Relaxed structures: amorphous SiO2/HfO2 with an oxide layer of 75% Tc and 25% In

Each slab has the added oxide between SiO2 below and HfO2 above. Learned potentials melted, quenched and relaxed it. DFT then relaxed only its middle, for up to 12 steps.

A slab (Hf24In2O120Si24Tc6), relaxed in r2SCAN:
176
Lattice="10.5 0 0 0 10.5 0 0 0 32" pbc="T T F"
O 9.397 2.346 5.422
O 8.346 4.826 5.429
O 0.727 4.237 5.455
Si 9.644 3.925 5.823
O 1.41 1.772 5.891
O 10.32 10.194 5.912
O 6.551 6.678 6.035
O 3.377 3.662 6.099
Si 10.37 1.303 6.208
Si 1.814 3.294 6.302
O 2.364 9.515 6.416
Si 7.235 5.285 6.545
O 4.699 8.564 6.641
O 6.019 4.172 6.69
Si 0.819 9.331 6.867
O 4.219 6.012 6.96
Si 5.361 7.169 7.027
Si 4.443 4.417 7.083
O 0.429 7.787 7.196
O 9.6 4.135 7.41
Si 3.451 9.07 7.545
O 9.992 1.498 7.789
O 1.483 3.366 7.9
O 7.773 5.666 8.055
O 2.749 7.837 8.382
O 0.869 9.965 8.367
Si 0.24 4.218 8.529
Si 1.226 7.245 8.544
O 4.053 10.207 8.548
O 4.112 3.984 8.607
O 0.948 5.666 8.64
O 5.928 7.349 8.555
Si 10.428 0.563 9.042
Si 7.145 6.56 9.261
O 9.027 0.01 9.624
O 6.268 0.529 9.94
O 10.012 3.68 9.886
Si 4.682 0.124 9.964
O 8.187 7.594 9.973
O 0.703 7.812 9.953
Si 3.682 4.265 10.134
O 0.88 1.24 10.165
O 3.666 1.321 10.345
O 2.279 3.483 10.447
O 6.536 5.622 10.435
Si 7.78 0.442 10.593
O 3.465 5.815 10.618
Si 2.223 1.901 10.769
O 4.464 9.438 11.037
O 8.209 1.942 11.089
O 4.758 3.618 11.161
Si 9.257 3.223 11.28
Si 0.856 7.936 11.543
Si 8.319 8.137 11.529
O 7.722 9.664 11.633
O 8.456 4.532 11.791
Si 7.163 5.466 11.936
O 1.904 9.145 11.918
O 9.855 8.204 12.056
Si 3.089 6.237 12.166
O 1.498 6.581 12.196
Si 3.504 9.139 12.305
O 2.209 1.645 12.382
O 10.302 2.875 12.426
O 7.547 6.987 12.403
O 3.843 7.59 12.698
Si 4.754 3.92 12.755
O 6.147 4.732 12.979
O 3.525 4.965 13.091
O 3.789 10.326 13.399
O 4.511 2.489 13.506
Si 3.305 1.379 13.615
In 0.491 1.825 13.941
O 10.134 10.468 14.184
O 2.315 1.619 14.86
O 6.033 7.037 15.02
O 8.701 8.173 15.013
O 9.731 2.758 15.594
Tc 9.611 9.468 15.573
O 5.457 4.44 15.655
Tc 5.702 5.982 16.267
O 0.438 8.892 16.441
O 8.67 10.431 16.606
O 9.985 5.239 16.751
O 3.439 9.37 16.992
Tc 9.702 3.629 17.081
O 4.265 6.495 17.114
O 7.03 5.915 17.448
O 8.178 3.492 17.935
O 6.312 9.17 17.968
O 4.759 0.994 18.11
O 0.486 3.039 18.066
O 3.355 3.887 18.208
Tc 3.545 10.358 18.325
O 8.891 8.113 18.426
O 1.868 6.902 18.454
O 1.998 0.748 18.65
Hf 3.344 5.748 18.892
Tc 7.643 9.22 19.006
O 8.211 0.28 19.245
Hf 7.301 4.97 19.309
In 0.132 7.329 19.289
Hf 2.206 2.821 19.38
O 5.341 5.533 19.568
O 9.192 5.504 19.691
O 3.649 9.482 19.809
O 1.913 4.698 20.071
O 0.552 9.065 20.421
O 7.133 8.581 20.53
O 6.57 3.612 20.642
O 0.697 2.017 20.705
O 3.304 1.793 20.797
Hf 1.66 0.12 20.927
O 6.848 1.236 21.169
O 3.636 6.599 21.168
O 7.256 6.064 21.32
O 0.286 6.748 21.415
Hf 5.337 5.214 21.63
Hf 9.282 5.344 21.778
Hf 1.957 5.448 21.929
O 8.68 3.394 22.018
O 3.553 4.229 22.263
O 0.216 0.124 22.354
Tc 7.105 2.345 22.364
O 2.404 9.365 22.379
O 0.466 4.238 22.451
Hf 10.494 2.172 22.592
Hf 0.238 8.564 22.633
O 8.84 8.896 22.643
O 5.521 8.973 22.626
Hf 3.82 2.318 22.725
Hf 7.175 7.874 22.655
Hf 3.825 8.041 22.76
O 5.88 3.631 22.9
O 5.504 1.292 23.215
O 8.531 1.389 23.18
O 1.985 1.692 23.199
O 5.415 6.494 23.203
O 8.81 6.427 23.305
O 1.998 6.887 23.308
O 0.164 2.609 24.87
O 3.67 2.605 24.868
O 7.17 2.607 24.869
O 0.162 7.861 24.882
O 3.669 7.857 24.88
O 7.171 7.859 24.881
O 0.171 0.081 25.068
O 3.671 0.079 25.065
O 7.172 0.079 25.068
O 0.172 5.334 25.076
O 3.672 5.332 25.072
O 7.173 5.332 25.073
Hf 1.921 1.195 25.351
Hf 5.423 1.194 25.351
Hf 8.921 1.197 25.354
Hf 1.922 6.447 25.365
Hf 5.424 6.446 25.365
Hf 8.921 6.45 25.368
Hf 0.172 3.858 26.457
Hf 3.672 3.857 26.454
Hf 7.173 3.856 26.456
Hf 0.17 9.114 26.464
Hf 3.671 9.112 26.46
Hf 7.172 9.112 26.463
O 1.921 2.564 26.822
O 5.421 2.563 26.823
O 8.92 2.564 26.828
O 1.919 7.818 26.835
O 5.42 7.817 26.837
O 8.919 7.818 26.843
O 1.925 5.004 26.888
O 5.422 5.003 26.887
O 8.923 5.005 26.889
O 1.923 10.259 26.882
O 5.42 10.259 26.883
O 8.922 10.261 26.885

A slab (Hf24In2O120Si24Tc6), relaxed in r2SCAN:
176
Lattice="10.5 0 0 0 10.5 0 0 0 32" pbc="T T F"
O 6.332 1.3 5.434
O 9.19 0.723 5.455
O 3.861 0.31 5.598
O 1.359 10.039 5.681
O 3.289 8.157 5.861
O 3.444 5.372 6.014
Si 7.74 1.018 6.208
Si 2.856 9.693 6.244
Si 10.483 0.13 6.326
Si 4.929 1.329 6.288
O 4.402 2.863 6.368
Si 3.821 6.833 6.64
O 5.456 6.79 6.657
O 7.414 4.981 6.927
O 1.947 3.514 7.013
Si 3.469 4.04 6.963
O 8.003 7.577 7.023
O 7.447 10.14 6.99
O 0.426 1.409 7.196
O 7.867 2.301 7.195
O 9.841 3.925 7.161
O 9.927 9.384 7.199
Si 6.879 6.454 7.352
Si 0.567 2.962 7.587
Si 8.284 3.799 7.623
Si 8.409 9.022 7.628
O 5.157 0.792 7.822
O 3.045 9.826 7.874
O 3.082 6.84 8.118
O 3.98 4.497 8.468
O 5.314 8.679 8.642
Si 4.472 10.071 8.647
O 6.716 6.516 8.971
O 0.556 2.949 9.206
O 8.104 3.951 9.215
O 8.279 9.181 9.22
Si 3.398 5.904 9.357
O 10.176 0.448 9.517
Si 5.785 7.552 9.785
Si 0.621 1.605 10.157
O 0.026 8.345 10.205
Si 9.512 9.62 10.168
O 4.286 10.309 10.211
O 2.076 0.942 10.291
O 2.032 6.265 10.256
O 4.557 6.573 10.261
Si 7.995 3.92 10.819
Si 1.259 7.555 10.956
O 6.569 8.088 11.073
Si 2.939 10.34 11.098
O 8.234 2.379 11.304
O 9.007 5.111 11.298
O 2.275 8.839 11.273
O 6.552 4.206 11.562
O 8.944 10.201 11.595
O 0.126 1.799 11.697
Si 9.128 1.277 12.106
O 0.459 6.816 12.188
O 3.462 0.534 12.462
Si 9.557 6.039 12.51
O 5.873 9.995 12.745
Si 6.119 3.694 13.044
Tc 6.788 8.325 12.976
O 5.643 2.129 13.057
O 8.492 7.184 13.061
Si 4.899 0.686 13.188
O 4.8 4.556 13.509
O 5.683 7.292 13.588
O 8.784 1.267 13.659
O 9.764 5 13.747
O 3.066 8.093 13.972
O 7.302 4.022 14.124
O 1.239 10.128 14.067
O 7.598 9.117 14.403
O 4.379 0.52 14.751
Si 8.735 4.417 14.861
O 2.274 4.836 14.888
Tc 1.967 8.898 14.961
Tc 3.924 4.679 15.145
In 9.097 7.963 15.266
O 0.686 7.758 15.426
Hf 8.564 1.251 15.611
O 9.218 3.127 15.664
O 8.616 5.701 15.907
O 4.26 3.253 15.978
O 4.491 5.99 16.028
O 6.603 0.907 16.108
O 9.419 10.071 16.145
O 2.835 9.563 16.3
Tc 5.052 0.084 16.389
O 5.434 8.986 16.658
O 8.725 7.768 17.341
O 4.372 0.774 17.738
O 8.633 1.379 17.866
Tc 8.715 5.895 17.883
Hf 8.804 9.727 18.119
O 1.282 4.288 18.39
O 9.267 3.98 18.475
O 2.567 4.267 18.453
O 7.202 5.803 18.541
Si 8.452 2.62 18.93
O 10.096 6.226 18.937
O 7.118 9.541 19.079
O 6.939 3.036 19.236
O 10.211 9.636 19.366
O 3.122 9.677 19.598
Hf 10.483 4.586 20.34
O 9.137 2.285 20.4
O 1.637 5.808 20.528
In 3.229 4.377 20.632
O 5.117 5.423 20.615
O 1.429 3.135 20.843
O 4.853 7.998 20.803
O 4.744 2.85 20.865
Hf 6.531 4.066 20.935
O 8.432 4.884 20.929
O 8.503 7.775 20.897
Hf 6.802 9.004 20.95
O 1.613 8.539 21.23
Tc 3.497 9.313 21.161
Hf 10.095 9.197 21.281
O 5.228 10.307 21.493
O 8.162 10.276 21.712
O 0.054 0.432 22.141
O 2.968 0.383 22.093
Hf 8.739 1.6 22.28
O 10.383 5.538 22.254
Hf 1.572 6.741 22.323
Hf 4.801 1.609 22.355
Hf 1.461 1.874 22.38
Hf 8.496 6.394 22.392
Hf 5.007 6.571 22.393
O 6.803 2.474 22.515
O 3.254 5.563 22.537
O 6.669 5.361 22.656
O 6.699 7.949 22.804
O 3.402 8.136 22.841
O 3.233 2.752 22.949
O 10.225 2.83 22.922
O 10.202 7.949 22.901
O 1.509 1.591 24.509
O 5.005 1.591 24.511
O 8.508 1.591 24.51
O 1.509 6.842 24.514
O 5.006 6.841 24.514
O 8.505 6.843 24.514
O 1.506 4.112 24.702
O 5.007 4.113 24.707
O 8.507 4.113 24.705
O 1.506 9.362 24.705
O 5.01 9.365 24.703
O 8.506 9.363 24.708
Hf 3.256 2.995 24.995
Hf 6.756 2.996 24.995
Hf 10.257 2.995 24.994
Hf 3.258 8.245 24.998
Hf 6.755 8.244 25
Hf 10.257 8.245 24.999
Hf 1.508 0.33 26.091
Hf 5.008 0.33 26.092
Hf 8.508 0.328 26.093
Hf 1.507 5.578 26.093
Hf 5.006 5.579 26.096
Hf 8.507 5.579 26.093
O 3.255 1.619 26.467
O 6.758 1.613 26.462
O 10.257 1.615 26.463
O 3.254 4.428 26.521
O 6.758 4.424 26.524
O 10.257 4.426 26.522
O 3.257 6.869 26.47
O 6.754 6.864 26.47
O 10.257 6.866 26.468
O 3.258 9.679 26.52
O 6.756 9.673 26.529
O 10.258 9.675 26.525

A slab (Hf24In2O120Si24Tc6), relaxed in r2SCAN:
176
Lattice="10.5 0 0 0 10.5 0 0 0 32" pbc="T T F"
O 3.067 4.83 5.487
O 5.625 4.54 5.607
O 4.667 7.1 5.555
O 2.52 8.545 5.682
O 5.421 1.825 5.868
O 1.335 2.779 5.897
O 0.708 10.421 5.939
Si 4.436 5.567 6.001
O 0.04 7.7 6.017
O 4.965 9.688 6
O 9.241 5.176 6.128
Si 4.02 8.399 6.291
O 3.071 0.876 6.388
O 7.597 3.036 6.366
Si 1.106 8.886 6.4
Si 1.522 1.25 6.502
Si 5.995 3.208 6.472
Si 2.011 4.146 6.529
Si 4.64 0.647 6.633
Si 10.241 6.297 6.795
O 1.077 5.396 6.983
Si 8.636 4.002 7.097
O 4.352 5.691 7.622
O 9.753 3.099 7.838
O 2.792 3.655 7.882
O 3.855 8.33 7.921
O 1.115 1.322 8.047
O 5.402 3.393 7.996
O 1.316 8.785 8.026
O 5.012 0.699 8.218
O 9.558 6.74 8.214
O 7.817 4.798 8.253
Si 4.153 4.334 8.481
Si 10.461 2.067 8.856
Si 2.661 8.774 8.944
Si 8.626 5.834 9.183
O 9.442 1.009 9.524
O 3.057 10.175 9.623
Si 4.488 0.438 9.734
O 7.604 6.831 9.946
O 0.608 2.933 10.054
O 4.159 4.357 10.088
O 2.472 7.706 10.122
O 9.565 5.235 10.324
O 4.252 1.811 10.508
O 1.76 5.247 10.602
O 5.448 10.063 10.703
Si 8.705 1.089 10.988
O 7.627 2.301 11.075
Si 3.989 3.2 11.236
Si 1.196 3.844 11.201
Si 2.062 6.694 11.272
O 7.994 10.142 11.28
Si 7.228 6.736 11.511
O 6.232 5.506 11.708
Si 9.953 5.852 11.781
Si 6.557 9.681 11.812
O 2.478 3.144 11.863
O 0.578 7 11.912
O 6.543 8.08 12.002
O 9.727 1.43 12.214
O 0.033 4.375 12.34
O 8.587 6.417 12.406
O 3.207 6.654 12.396
O 4.926 3.455 12.511
In 8.565 3.023 12.795
O 1.791 9.409 12.858
Si 5.867 4.66 13.046
O 6.234 10.179 13.363
O 7.196 4.133 13.753
Si 3.871 6.782 13.873
O 1.245 1.296 14.006
O 5.034 5.668 14.02
O 3.912 0.349 14.126
O 4.486 8.291 14.072
Tc 2.167 10.416 14.131
Si 5.14 9.711 14.467
O 1.675 3.976 14.555
O 9.526 3.021 14.793
O 2.745 6.583 14.992
Tc 0.478 3.46 15.592
O 1.891 9.622 15.654
O 6.539 2.77 16.007
O 0.061 7.823 15.98
O 8.195 0.646 16.066
O 7.829 8.224 16.099
O 5.382 9.8 16.055
O 1.03 2.121 16.545
O 0.096 4.787 16.643
In 2.343 7.686 16.568
Tc 7.431 1.79 17.02
Tc 9.214 8.039 17.014
O 4.665 5.879 17.364
O 3.347 0.639 17.615
O 8.642 2.686 17.931
O 3.369 3.499 17.965
O 9.06 6.625 18.049
Hf 4.763 9.956 18.041
O 1.593 6.592 18.107
O 9.45 9.378 18.064
O 6.346 1.007 18.188
O 3.51 8.382 18.226
Hf 2.031 1.842 18.47
O 6.109 3.888 18.52
Tc 4.597 4.624 18.474
Hf 0.149 5.324 18.785
O 0.721 3.458 18.86
O 6.456 8.33 18.886
O 0.387 1.001 19.428
Hf 9.517 2.558 19.936
Hf 2.433 7.484 19.867
O 9.196 4.63 20.044
O 8.371 0.723 20.055
O 4.181 5.316 20.052
O 1.094 8.821 20.058
O 5.116 10.372 20.124
O 2.825 1.61 20.176
O 7.142 5.995 20.283
Tc 7.159 7.694 20.311
O 1.25 5.851 20.438
Hf 10.001 9.954 20.398
O 8.807 8.188 20.552
Hf 6.496 1.329 20.771
O 5.316 2.884 21.008
O 3.746 8.083 21.177
O 7.978 2.798 21.364
O 0.275 2.975 21.509
O 6.337 8.182 21.719
Hf 1.714 1.492 21.759
Hf 8.162 4.651 21.942
Hf 4.591 9.608 22.025
O 10.487 0.293 22.071
Hf 4.5 4.29 22.108
Hf 1.245 4.678 22.119
O 2.741 3.172 22.28
O 6.257 0.381 22.446
O 3.059 0.236 22.549
O 6.335 5.246 22.526
O 2.993 5.644 22.541
O 9.898 5.471 22.563
O 1.2 4.267 24.182
O 4.697 4.265 24.183
O 8.197 4.266 24.181
O 1.198 9.517 24.18
O 4.697 9.516 24.181
O 8.198 9.517 24.178
O 1.2 1.544 24.375
O 4.699 1.543 24.375
O 8.198 1.543 24.374
O 1.199 6.794 24.375
O 4.699 6.792 24.378
O 8.2 6.793 24.374
Hf 2.948 0.43 24.665
Hf 6.448 0.43 24.664
Hf 9.949 0.431 24.663
Hf 2.948 5.679 24.667
Hf 6.448 5.679 24.666
Hf 9.949 5.68 24.666
Hf 1.199 3.015 25.764
Hf 4.699 3.015 25.766
Hf 8.199 3.015 25.765
Hf 1.199 8.267 25.765
Hf 4.7 8.266 25.765
Hf 8.199 8.266 25.762
O 2.946 4.31 26.141
O 6.448 4.311 26.14
O 9.948 4.309 26.138
O 2.946 9.561 26.139
O 6.449 9.561 26.138
O 9.947 9.56 26.136
O 2.95 1.868 26.189
O 6.449 1.87 26.189
O 9.948 1.868 26.188
O 2.949 7.119 26.191
O 6.45 7.121 26.188
O 9.949 7.119 26.19

A slab (Hf24In2O120Si24Tc6), relaxed in r2SCAN:
176
Lattice="10.5 0 0 0 10.5 0 0 0 32" pbc="T T F"
O 4.816 9.271 5.433
O 5.303 1.534 5.559
O 7.318 10.379 5.644
O 2.946 6.941 5.656
O 1.127 8.597 5.747
O 5.71 4.229 5.86
Si 5.718 0.02 6.007
O 1.994 0.681 6.076
O 5.503 6.865 6.141
Si 4.252 7.87 6.149
O 0.053 6.23 6.223
Si 1.434 7.113 6.342
Si 5.011 2.874 6.441
O 3.381 3.003 6.407
O 7.854 5.862 6.359
O 9.991 10.393 6.35
O 0.699 2.908 6.516
O 8.59 2.023 6.634
Si 6.28 5.552 6.647
Si 1.025 9.971 6.575
Si 8.499 0.38 6.656
Si 2.096 2.129 6.832
Si 9.253 5.872 7.191
Si 9.8 2.844 7.364
O 5.594 0.103 7.63
O 3.852 8.416 7.616
O 9.397 4.352 7.73
O 5.571 2.79 7.986
O 1.685 7.072 7.961
O 1.512 9.627 8.105
O 8.112 10.235 8.099
O 6.005 5.307 8.248
O 2.183 1.842 8.437
O 9.069 6.907 8.455
Si 2.499 8.381 8.497
O 10.091 1.973 8.7
Si 6.66 10.375 8.812
Si 5.738 3.947 9.125
Si 0.981 1.748 9.502
O 6.254 9.014 9.598
O 6.823 1.008 9.957
Si 9.35 6.916 10.034
O 2.858 8.468 10.035
O 4.384 4.16 10.1
O 6.915 3.778 10.242
O 0.958 0.375 10.365
O 1.137 2.98 10.516
O 0.21 7.679 10.522
O 9.495 5.407 10.597
O 8.181 7.726 10.788
Si 6.816 8.517 11.049
O 9.133 0.732 11.367
Si 7.534 0.797 11.418
In 3.86 7.763 11.527
Si 4.079 4.224 11.72
Si 0.138 0.335 11.768
O 5.779 7.536 11.757
Si 6.964 3.642 11.886
O 7.025 9.855 11.965
Si 1.312 2.973 12.13
Si 0.369 7.82 12.14
Si 9.598 5.163 12.213
O 3.524 5.718 12.209
O 7.136 2.082 12.291
O 2.924 3.243 12.286
O 5.503 4.06 12.458
O 0.167 9.385 12.502
O 0.334 4.188 12.573
O 8.148 4.515 12.57
O 1.897 7.454 12.634
O 0.811 1.512 12.66
O 9.925 6.671 12.817
Si 2.778 6.381 13.615
O 3.826 7.436 14.225
O 2.098 5.382 14.558
O 1.532 2.833 14.746
O 10.116 5.024 15.164
Tc 0.963 4.126 15.686
O 8.272 9.83 16.108
O 4.412 2.978 16.3
In 4.079 7.651 16.284
O 4.726 5.745 16.722
O 6.028 8.369 16.74
O 3.472 9.684 16.707
O 10.285 3.027 16.828
O 6.84 3.959 16.958
O 1.939 4.534 17.012
O 10.454 8.634 17.108
Tc 5.198 4.124 17.236
Tc 7.169 9.582 17.339
O 2.336 7.231 17.508
O 6.405 0.552 17.604
O 10.307 6.018 17.74
Tc 0.661 7.431 18.042
O 3.513 1.336 18.4
Tc 3.368 10.18 18.393
O 9.961 0.974 18.483
Tc 10.082 2.641 18.565
O 8.029 9.087 18.796
O 4.871 3.884 18.926
O 1.773 9.661 18.876
O 1.129 3.327 19.038
O 8.598 3.441 18.989
O 4.722 9.298 19.049
O 0.413 7.68 19.78
O 10.067 2.402 20.714
O 6.527 7.866 20.846
O 3.166 10.402 20.831
O 3.143 2.608 20.881
O 6.603 2.606 20.872
O 10.124 4.965 20.925
O 3.066 5.082 20.889
O 6.666 5.079 20.881
O 3.171 7.883 20.876
O 10.086 10.032 20.92
O 6.554 10.38 20.9
Hf 8.166 9.159 20.992
Hf 4.87 3.774 21.137
Hf 1.49 9.099 21.074
Hf 1.431 3.743 21.158
Hf 8.311 3.743 21.174
Hf 4.872 9.004 21.259
O 8.601 7.528 22.134
Hf 10.094 1.065 22.342
Hf 3.107 6.433 22.348
Hf 6.633 6.428 22.327
Hf 3.128 1.233 22.388
Hf 6.599 1.234 22.398
Hf 10.138 6.26 22.432
O 1.208 7.543 22.376
O 1.298 2.283 22.579
O 8.412 2.301 22.622
O 4.864 2.341 22.655
O 4.872 7.538 22.688
O 4.875 5.043 22.785
O 1.404 10.266 22.789
O 8.315 10.257 22.788
O 1.391 5.011 22.859
O 8.348 5.039 22.855
O 4.837 10.297 22.852
O 3.114 0.924 24.496
O 6.609 0.921 24.497
O 10.114 0.92 24.502
O 3.116 6.174 24.504
O 6.611 6.171 24.506
O 10.111 6.17 24.506
O 3.108 3.648 24.698
O 6.61 3.646 24.698
O 10.114 3.643 24.697
O 3.11 8.899 24.701
O 6.612 8.893 24.696
O 10.111 8.895 24.693
Hf 1.361 4.759 24.991
Hf 4.86 4.761 24.991
Hf 8.363 4.76 24.988
Hf 1.36 10.011 24.983
Hf 4.862 10.008 24.984
Hf 8.361 10.009 24.983
Hf 3.11 2.171 26.083
Hf 6.609 2.173 26.081
Hf 10.111 2.174 26.084
Hf 3.111 7.424 26.088
Hf 6.612 7.422 26.088
Hf 10.111 7.426 26.085
O 1.369 0.878 26.456
O 4.862 0.878 26.455
O 8.354 0.881 26.453
O 1.359 3.318 26.516
O 4.857 3.318 26.512
O 8.363 3.32 26.509
O 1.367 6.131 26.46
O 4.861 6.128 26.465
O 8.363 6.13 26.462
O 1.357 8.571 26.51
O 4.862 8.568 26.509
O 8.362 8.572 26.509

A slab (Hf24In2O120Si24Tc6), relaxed in r2SCAN:
176
Lattice="10.5 0 0 0 10.5 0 0 0 32" pbc="T T F"
O 3.835 1.949 5.467
O 5.42 7.312 5.466
O 4.566 9.791 5.549
O 7.179 9.641 5.627
O 4.214 4.76 5.714
O 2.009 0.063 5.901
O 2.869 7.014 6.005
O 0.617 8.298 5.957
Si 5.799 8.831 6.032
O 9.753 10.49 5.959
Si 3.579 0.453 6.11
O 0.619 5.64 6.093
Si 4.319 6.324 6.209
O 7.817 1.751 6.316
Si 3.627 3.347 6.313
Si 8.202 0.136 6.439
O 2.006 3.444 6.491
Si 0.658 9.84 6.455
O 9.778 3.491 6.601
Si 1.352 7.005 6.553
Si 0.667 4.243 6.923
Si 8.435 2.931 7.301
O 5.976 8.555 7.625
O 3.978 0.544 7.688
O 4.425 3.103 7.709
O 7.401 4.099 7.824
O 4.625 6.351 7.812
O 8.092 10.269 8.034
O 0.725 9.852 8.064
O 1.272 7.04 8.187
Si 4.677 1.736 8.547
O 0.771 4.534 8.522
Si 5.634 7.336 8.638
O 8.822 2.155 8.668
O 6.238 1.427 8.871
Si 7.788 0.97 9.082
O 6.863 6.361 9.088
Si 7.163 4.796 9.277
Si 1.289 5.837 9.296
O 2.759 8.948 9.268
Si 1.319 9.66 9.518
O 2.764 5.551 9.93
O 3.996 1.985 10.002
O 5.072 7.991 9.992
O 5.885 4.247 10.132
O 8.429 4.539 10.262
O 1.64 0.496 10.401
O 0.284 6.08 10.526
Si 3.696 8.595 10.531
O 0.336 8.825 10.523
O 7.982 0.55 10.641
O 3.841 9.908 11.442
Si 3.051 6.021 11.478
O 2.8 7.614 11.454
Si 4.365 2.092 11.58
Si 5.566 4.683 11.685
Si 2.456 0.219 11.802
O 5.805 1.396 11.762
O 4.613 5.957 11.849
Si 8.373 4.242 11.868
Si 7.376 1.297 11.963
Si 0.397 5.836 12.136
O 8.214 2.654 12.158
O 4.592 3.536 12.235
Si 0.355 8.79 12.152
O 3.074 1.558 12.419
O 6.99 4.921 12.417
O 1.92 5.31 12.399
O 9.702 4.834 12.561
O 6.875 8.188 12.749
O 9.452 9.459 12.686
O 1.475 9.817 12.722
O 0.227 7.315 12.774
O 7.446 0.451 13.385
Tc 7.913 9.198 13.582
O 2.864 7.581 14.292
O 1.109 5.67 15.147
O 8.132 8.72 15.152
Tc 2.4 6.667 15.634
O 3.834 9.552 15.948
O 7.875 2.266 16.073
O 3.714 5.726 16.111
O 9.421 4.339 16.277
O 1.887 7.761 16.99
O 6.724 0.036 17.075
O 1.881 0.303 17.349
O 9.484 0.302 17.274
Tc 7.95 1.15 17.355
Tc 3.391 9.919 17.523
O 5.136 8.332 17.744
Tc 9.958 4.322 17.857
O 0.671 5.562 17.951
O 4.428 0.591 18.091
O 0.074 2.746 18.255
O 6.425 6.104 18.493
O 7.646 8.642 18.765
In 0.493 0.329 18.871
O 7.895 1.929 18.916
O 8.701 4.908 18.878
Tc 6.188 7.693 18.914
O 2.932 8.902 19.014
Hf 1.414 7.213 19.064
O 2.936 5.917 19.164
O 10.486 8.84 19.273
O 5.173 7.859 20.389
O 10.417 6.564 20.48
O 9.887 0.521 20.562
Hf 8.829 9.051 20.619
O 1.975 0.303 20.692
O 4.575 3.678 20.749
O 4.611 0.257 20.845
O 7.677 7.218 20.838
O 7.48 0.101 20.914
O 2.007 3.622 20.869
O 9.824 3.634 20.875
O 7.336 3.767 20.946
Hf 3.263 5.235 20.954
O 2.283 7.391 21.018
Hf 8.519 2.028 21.135
Hf 8.715 5.361 21.131
In 3.409 1.978 21.187
Hf 3.389 9.165 21.195
O 4.878 5.716 22.181
O 10.111 8.885 22.176
Hf 5.907 3.816 22.33
Hf 6.027 0.198 22.368
Hf 0.683 0.267 22.362
Hf 0.68 3.655 22.392
Hf 0.745 7.111 22.361
Hf 6.194 7.315 22.38
O 4.823 8.914 22.603
O 9.993 1.905 22.654
O 4.941 2.012 22.692
O 10.019 5.466 22.698
O 7.361 1.952 22.807
O 2.081 5.44 22.757
O 7.355 5.529 22.819
O 2.101 9.163 22.818
O 2.025 1.911 22.851
O 7.369 8.969 22.855
O 0.94 0.237 24.484
O 6.191 0.232 24.481
O 0.944 3.728 24.489
O 6.189 3.744 24.488
O 0.947 7.231 24.49
O 6.192 7.234 24.488
O 3.468 0.237 24.676
O 8.714 0.233 24.687
O 3.468 3.738 24.687
O 8.717 3.738 24.683
O 3.471 7.236 24.684
O 8.722 7.232 24.677
Hf 2.352 1.986 24.97
Hf 7.605 1.986 24.969
Hf 2.355 5.486 24.975
Hf 7.601 5.487 24.973
Hf 2.355 8.987 24.968
Hf 7.604 8.981 24.969
Hf 4.938 0.236 26.064
Hf 10.191 0.233 26.069
Hf 4.939 3.738 26.074
Hf 10.189 3.733 26.071
Hf 4.94 7.237 26.073
Hf 10.188 7.232 26.071
O 0.982 1.981 26.443
O 6.231 1.988 26.436
O 0.982 5.482 26.445
O 6.232 5.489 26.448
O 0.982 8.988 26.437
O 6.232 8.987 26.44
O 3.791 1.985 26.495
O 9.042 1.987 26.497
O 3.791 5.489 26.505
O 9.041 5.486 26.499
O 3.791 8.99 26.494
O 9.042 8.979 26.497
